Relaxed surfaces of Mg3HfRh4 (P4/mmm)

Miller indices refer to the conventional cell with roughly a = 4.4 Å, c = 6.3 Å. A slab's termination, or an adsorbate's site, needn't be the most stable one. Unless it was free, the lattice is the bulk crystal's, which may come from another functional.

A (112) slab (4 Hf, 12 Mg and 16 Rh atoms), relaxed in RPBE:
32
Lattice="6.3566 0 0 0 9.0062 0 0 0 21.7617" pbc="T T F"
Mg 3.178 0.033 7.343
Mg 3.178 4.475 7.402
Mg 0 4.506 7.456
Hf 0 0.039 7.611
Rh 1.565 2.187 7.622
Rh 4.792 2.187 7.622
Rh 1.596 6.819 7.609
Rh 4.76 6.819 7.609
Rh 1.607 0.028 9.724
Rh 4.749 0.028 9.724
Rh 1.575 4.527 9.719
Rh 4.782 4.527 9.719
Mg 0 2.281 9.787
Mg 3.178 2.29 9.789
Mg 0 6.786 9.802
Hf 3.178 6.763 9.753
Mg 0 0.02 11.973
Mg 3.178 0.029 11.975
Rh 1.571 2.282 12.038
Rh 4.786 2.282 12.038
Mg 3.178 4.53 11.96
Hf 0 4.553 12.009
Rh 1.604 6.788 12.042
Rh 4.753 6.788 12.042
Rh 1.613 0.123 14.139
Rh 4.743 0.123 14.139
Hf 3.178 2.27 14.151
Rh 1.582 4.497 14.152
Rh 4.774 4.497 14.152
Mg 3.178 6.81 14.306
Mg 0 2.277 14.419
Mg 0 6.841 14.36

A (112) slab with H added as an adsorbate (1 H, 4 Hf, 12 Mg and 16 Rh atoms), relaxed in RPBE with the first 16 atoms held:
33
Lattice="6.3566 0 0 0 9.0062 0 0 0 21.7617" pbc="T T F"
Mg 3.178 0.033 6.093
Mg 0 4.506 6.206
Mg 3.178 4.475 6.152
Hf 0 0.039 6.361
Rh 1.565 2.187 6.372
Rh 4.792 2.187 6.372
Rh 1.596 6.819 6.359
Rh 4.76 6.819 6.359
Rh 1.607 0.028 8.474
Rh 4.749 0.028 8.474
Mg 0 2.281 8.537
Mg 3.178 2.29 8.539
Rh 1.575 4.527 8.469
Rh 4.782 4.527 8.469
Hf 3.178 6.763 8.503
Mg 0 6.786 8.552
Mg 0 0.021 10.737
Mg 3.178 0.031 10.719
Mg 3.178 4.538 10.712
Hf 0 4.557 10.747
Rh 1.58 2.284 10.789
Rh 4.777 2.284 10.789
Rh 1.601 6.787 10.791
Rh 4.755 6.787 10.791
Rh 1.649 0.107 12.942
Rh 4.707 0.107 12.942
Hf 3.178 2.334 12.916
Rh 1.569 4.509 12.909
Rh 4.788 4.509 12.909
Mg 0 6.846 13.122
Mg 3.178 6.782 13.063
Mg 0 2.287 13.158
H 0 0.141 13.667

A (112) slab with H added as an adsorbate (1 H, 4 Hf, 12 Mg and 16 Rh atoms), relaxed in RPBE with the first 16 atoms held:
33
Lattice="6.3566 0 0 0 9.0062 0 0 0 21.7617" pbc="T T F"
Mg 3.178 0.033 6.093
Mg 0 4.506 6.206
Mg 3.178 4.475 6.152
Hf 0 0.039 6.361
Rh 1.565 2.187 6.372
Rh 4.792 2.187 6.372
Rh 1.596 6.819 6.359
Rh 4.76 6.819 6.359
Rh 1.607 0.028 8.474
Rh 4.749 0.028 8.474
Mg 0 2.281 8.537
Mg 3.178 2.29 8.539
Rh 1.575 4.527 8.469
Rh 4.782 4.527 8.469
Hf 3.178 6.763 8.503
Mg 0 6.786 8.552
Mg 0.01 0.018 10.726
Mg 3.175 0.028 10.727
Mg 3.17 4.535 10.712
Rh 1.563 2.279 10.785
Rh 4.776 2.286 10.78
Hf 0.003 4.555 10.764
Rh 1.603 6.793 10.791
Rh 4.76 6.804 10.798
Rh 1.631 0.105 12.889
Rh 4.754 0.059 12.896
Hf 3.179 2.275 12.907
Rh 1.573 4.482 12.914
Rh 4.761 4.505 12.898
Mg 0.007 6.84 13.124
Mg 3.174 6.799 13.062
Mg 6.345 2.239 13.171
H 4.7 1.169 14.161

A (112) slab with H added as an adsorbate (1 H, 4 Hf, 12 Mg and 16 Rh atoms), relaxed in RPBE with the first 16 atoms held:
33
Lattice="6.3566 0 0 0 9.0062 0 0 0 21.7617" pbc="T T F"
Mg 3.178 0.033 6.093
Mg 0 4.506 6.206
Mg 3.178 4.475 6.152
Hf 0 0.039 6.361
Rh 1.565 2.187 6.372
Rh 4.792 2.187 6.372
Rh 1.596 6.819 6.359
Rh 4.76 6.819 6.359
Rh 1.607 0.028 8.474
Rh 4.749 0.028 8.474
Mg 0 2.281 8.537
Mg 3.178 2.29 8.539
Rh 1.575 4.527 8.469
Rh 4.782 4.527 8.469
Hf 3.178 6.763 8.503
Mg 0 6.786 8.552
Mg 3.189 0.023 10.732
Mg 6.352 0.017 10.728
Mg 3.183 4.53 10.714
Rh 1.586 2.265 10.784
Rh 4.789 2.276 10.786
Hf 0.001 4.549 10.768
Rh 1.608 6.782 10.772
Rh 4.759 6.783 10.805
Rh 1.607 0.089 12.901
Rh 4.738 0.141 12.899
Hf 3.191 2.275 12.91
Rh 1.597 4.47 12.909
Rh 4.779 4.517 12.907
Mg 3.166 6.843 13.083
Mg 0.014 6.871 13.135
Mg 0.005 2.267 13.178
H 1.583 8.017 14.171
